Relaxed structures from a DFT study of an O vacancy near the interface of amorphous SiO2 on monolayer MoS2

They can include metastable forms and reference structures, such as a clean host or a free molecule. Learned potentials proposed many of the starting structures, and made any amorphous part.

A reaction's end (FH9Mo16O85S32Si41), relaxed in HSE06+D3(BJ):
184
Lattice="12.6898 0 0 0 10.9897 0 0 0 22.2049" pbc="T T T"
S 0.906 0.081 1.61
S 4.081 0.082 1.601
S 7.259 0.079 1.607
S 10.43 0.076 1.611
S 2.493 2.834 1.599
S 5.674 2.829 1.599
S 8.848 2.822 1.606
S 12.014 2.826 1.602
S 0.909 5.579 1.604
S 4.082 5.573 1.603
S 7.255 5.569 1.605
S 10.433 5.576 1.601
S 2.501 8.325 1.626
S 5.671 8.326 1.602
S 8.849 8.336 1.606
S 12.005 8.324 1.614
Mo 0.913 1.914 3.14
Mo 4.084 1.917 3.13
Mo 7.256 1.911 3.14
Mo 10.434 1.909 3.145
Mo 2.497 4.661 3.141
Mo 5.668 4.658 3.14
Mo 8.847 4.657 3.137
Mo 12.014 4.66 3.138
Mo 0.905 7.406 3.146
Mo 4.089 7.401 3.14
Mo 7.264 7.407 3.131
Mo 10.424 7.406 3.143
Mo 2.498 10.165 3.147
Mo 5.668 10.16 3.142
Mo 8.842 10.154 3.151
Mo 12.014 10.154 3.152
S 0.912 0.088 4.687
S 4.083 0.1 4.67
S 7.252 0.085 4.682
S 10.427 0.078 4.686
S 2.502 2.828 4.673
S 5.668 2.827 4.676
S 8.843 2.827 4.676
S 12.022 2.833 4.671
S 0.906 5.574 4.681
S 4.085 5.572 4.679
S 7.26 5.576 4.672
S 10.425 5.571 4.669
S 2.498 8.324 4.677
S 5.68 8.316 4.661
S 8.836 8.316 4.676
S 12.01 8.318 4.686
H 4.722 8.764 6.847
H 11.154 1.567 7.118
H 11.851 6.768 7.334
O 4.51 9.557 7.342
H 8.356 2.081 7.462
F 1.087 2.964 7.7
O 10.736 3.991 7.664
O 10.988 6.653 7.735
H 10.124 8.207 7.702
O 9.587 9.015 7.711
O 7.115 9.8 7.931
Si 10.483 2.439 8.086
O 8.912 2.078 8.24
Si 5.598 10.068 8.418
Si 10.746 5.297 8.612
O 5.297 0.64 8.675
Si 8.332 9.055 8.708
O 3.109 2.057 8.965
Si 1.554 2.375 9.088
O 7.873 7.581 9.189
O 9.284 5.404 9.272
O 0.717 1.013 9.389
Si 4.589 1.779 9.55
O 5.503 3.094 9.473
O 6.569 5.386 9.518
O 11.154 2.278 9.568
O 11.944 5.179 9.681
Si 7.96 6.133 9.848
O 5.471 9.271 9.81
O 8.65 9.857 10.067
O 1.201 3.462 10.234
Si 12.025 1.105 10.252
Si 5.5 4.472 10.302
O 4.006 5.067 10.256
O 11.111 10.762 10.307
O 1.621 6.038 10.384
Si 0.518 4.878 10.62
O 3.692 7.588 10.689
Si 3.097 6.149 11.02
Si 4.514 8.902 11.031
Si 9.631 10.703 10.985
O 9.047 1.222 11.134
O 4.474 1.453 11.126
O 3.439 10.081 11.285
O 8.049 6.048 11.464
O 12.476 1.442 11.775
O 5.813 4.339 11.89
O 10.507 5.959 11.982
Si 3.731 0.441 12.13
O 9.122 3.639 12.193
O 0.129 4.968 12.205
O 5.46 8.728 12.336
Si 8.578 2.126 12.383
Si 9.109 5.257 12.381
O 0.709 10.027 12.411
O 6.962 2.139 12.463
O 9.689 10.069 12.484
O 2.332 1.091 12.591
O 3.051 5.919 12.629
Si 0.789 0.628 12.739
O 12.483 7.577 12.702
Si 11.849 6.102 12.859
Si 6.038 3.298 13.092
O 4.717 0.023 13.345
Si 0.649 8.748 13.393
Si 5.767 9.788 13.526
O 7.278 10.319 13.502
O 9.062 1.299 13.711
O 4.653 2.771 13.745
O 2.154 8.185 13.655
Si 8.838 10.67 13.74
O 8.876 5.543 13.942
Si 2.727 6.708 14.001
O 0.319 0.866 14.26
O 6.846 3.942 14.347
O 11.413 5.947 14.415
O 0.01 9.287 14.793
O 1.572 5.976 14.891
O 4.102 6.808 14.861
O 5.532 9.047 14.927
Si 9.926 6.007 15.068
O 9.345 10.038 15.119
O 2.803 3.818 15.248
Si 4.074 2.863 15.257
Si 0.239 10.756 15.445
O 9.355 7.445 15.514
O 3.635 1.412 15.786
Si 4.789 7.922 15.803
Si 6.763 3.706 15.945
Si 1.777 4.803 15.989
Si 9.24 8.878 16.229
O 1.641 10.739 16.237
O 5.19 3.487 16.261
O 9.958 5.001 16.329
O 11.778 0.235 16.433
O 7.574 2.366 16.388
O 0.488 3.92 16.458
O 3.633 8.643 16.674
O 7.401 4.923 16.807
Si 2.65 0.807 16.907
O 5.894 7.351 16.858
O 7.84 9.089 17.043
O 10.51 8.928 17.209
O 2.399 5.434 17.349
O 9.593 1.097 17.5
Si 8.874 4.894 17.525
O 1.83 1.981 17.644
Si 11.147 0.824 17.787
Si 8.36 2.081 17.786
Si 0.587 3.011 17.821
Si 6.647 8.368 17.895
O 3.539 0.002 17.981
Si 3.816 9.404 18.091
O 11.934 2.192 18.16
O 8.965 3.493 18.32
O 9.175 6.101 18.526
O 5.416 9.292 18.472
H 6.797 0.765 18.735
O 12.642 8.508 18.732
Si 11.13 9.09 18.69
O 7.365 1.513 18.922
Si 2.068 5.225 18.937
O 0.972 4.017 19.028
O 11.242 10.695 18.964
O 2.709 8.78 19.083
O 7.385 7.782 19.206
H 3.969 4.174 19.465
O 1.446 6.551 19.579
Si 8.862 7.232 19.636
Si 1.288 8.156 19.594
O 10.068 8.326 19.659
O 3.418 4.897 19.761
O 8.804 6.643 21.13
O 0.979 8.726 21.066
H 8.035 6.149 21.417
H 1.664 8.654 21.738
